Relaxed point defects in TaNb38O40 (P4)

Each is one defect in a periodic cell, named by the atoms that it adds and removes. Nearby atoms may have rearranged, and its site needn't be the most stable one. Unless it was free, the lattice is the bulk crystal's, which may come from another functional.

One O vacancy (Nb76O79Ta2), relaxed in r2SCAN:
157
Lattice="0 0 8.4725 15.2063 0 0 15.2063 15.2063 16.945" pbc="T T T"
O 7.603 0 2.115
O 10.515 0.588 2.117
Nb 5.852 1.172 2.127
O 13.473 1.155 2.105
O 16.361 1.734 2.105
Ta 0 0 2.327
Nb 7.603 0 4.233
O 2.94 0.588 4.232
Nb 10.503 0.566 4.233
Nb 13.481 1.151 4.232
Nb 16.358 1.725 4.232
O 8.767 1.757 4.232
Nb 4.126 2.334 4.233
Nb 7.017 2.928 4.233
O 14.618 2.94 4.232
Nb 9.936 3.511 4.232
Ta 0 0 6.137
O 10.514 0.588 6.348
Nb 5.852 1.172 6.337
O 4.104 2.351 6.349
O 12.855 4.104 6.349
Nb 8.193 4.679 6.349
O 15.794 4.692 6.348
O 7.603 0 6.35
O 13.472 1.155 6.358
O 16.361 1.734 6.358
Nb 11.699 2.336 6.371
O 7.023 2.925 6.35
O 9.944 3.505 6.351
Nb 17.543 3.507 6.371
O 18.711 5.262 6.351
O 0 0 8.467
Nb 7.603 0 8.469
O 2.921 0.584 8.468
Nb 10.534 0.583 8.469
Nb 13.277 1.287 8.468
O 8.776 1.751 8.468
Nb 16.493 1.929 8.468
Nb 4.077 2.342 8.469
Nb 7.025 2.927 8.469
O 14.623 2.921 8.468
Nb 9.94 3.507 8.469
O 5.266 4.092 8.468
Nb 12.865 4.077 8.469
Nb 15.79 4.672 8.469
O 11.115 5.266 8.468
Nb 18.714 5.267 8.469
Nb 6.428 5.85 8.469
Nb 9.356 6.428 8.469
O 16.957 6.431 8.468
Nb 12.279 7.025 8.469
Nb 11.699 2.336 10.566
O 4.104 2.351 10.589
O 7.023 2.925 10.588
O 9.944 3.505 10.586
Nb 17.543 3.507 10.566
O 12.855 4.104 10.589
Nb 8.193 4.679 10.587
O 15.794 4.692 10.589
O 18.712 5.262 10.586
O 6.435 5.846 10.588
Nb 14.034 5.852 10.599
O 9.36 6.435 10.588
O 12.281 7.023 10.588
Nb 19.886 7.013 10.587
O 15.206 7.603 10.588
Nb 10.527 8.193 10.587
O 18.131 8.183 10.588
O 21.053 8.771 10.588
Nb 16.379 9.354 10.599
O 23.977 9.36 10.588
O 5.268 4.1 12.705
Nb 12.872 4.126 12.705
Nb 15.772 4.703 12.705
O 11.106 5.268 12.705
Nb 18.718 5.27 12.705
Nb 6.432 5.853 12.705
Nb 9.353 6.432 12.705
O 16.963 6.439 12.704
Nb 12.279 7.017 12.705
O 7.603 7.603 12.705
Nb 15.206 7.603 12.705
Nb 18.134 8.19 12.705
O 13.449 8.767 12.704
Nb 21.06 8.775 12.705
Nb 23.981 9.353 12.705
Nb 11.695 9.936 12.705
O 19.306 9.938 12.705
Nb 14.64 10.503 12.705
Nb 17.54 11.081 12.705
O 25.144 11.106 12.705
O 6.435 5.846 14.823
Nb 14.034 5.852 14.809
O 9.36 6.435 14.823
O 12.281 7.023 14.823
Nb 19.886 7.013 14.822
O 15.206 7.603 14.823
Nb 10.527 8.193 14.822
O 18.131 8.183 14.823
O 21.053 8.771 14.823
Nb 16.379 9.354 14.809
O 23.977 9.36 14.823
O 11.701 9.944 14.824
O 14.619 10.514 14.821
Nb 22.219 10.527 14.822
O 17.558 11.102 14.821
Nb 12.87 11.699 14.843
O 20.468 11.701 14.824
O 23.389 12.281 14.823
Nb 18.714 12.87 14.843
O 26.308 12.855 14.821
O 7.603 7.603 16.941
Nb 15.206 7.603 16.942
Nb 18.134 8.181 16.942
O 13.456 8.776 16.941
Nb 21.056 8.778 16.941
Nb 23.984 9.356 16.941
Nb 11.699 9.94 16.941
O 19.298 9.94 16.941
Nb 14.623 10.534 16.941
Nb 17.548 11.129 16.941
O 25.146 11.115 16.941
Nb 20.473 11.699 16.941
O 15.79 12.286 16.941
Nb 23.388 12.279 16.942
Nb 26.335 12.865 16.941
Nb 13.919 13.277 16.941
O 21.637 13.456 16.941
Nb 17.135 13.919 16.941
Nb 19.879 14.623 16.941
O 27.492 14.623 16.941
Nb 12.87 11.699 19.038
Nb 18.714 12.87 19.038
O 11.701 9.944 19.059
O 14.619 10.515 19.062
Nb 22.219 10.527 19.06
O 17.558 11.102 19.061
O 20.468 11.701 19.059
O 23.389 12.281 19.06
O 26.309 12.855 19.061
O 14.052 13.473 19.05
Nb 24.561 14.034 19.072
O 16.94 14.052 19.05
O 19.898 14.619 19.062
Nb 20.476 11.695 21.177
O 15.795 12.266 21.177
Nb 23.396 12.279 21.178
Nb 26.287 12.872 21.178
O 21.645 13.449 21.177
Nb 14.055 13.481 21.177
Nb 16.931 14.055 21.177
Nb 19.91 14.64 21.178
O 27.472 14.618 21.177
O 14.051 13.472 23.303
Nb 24.561 14.034 23.282
O 16.94 14.051 23.303
O 19.898 14.619 23.293
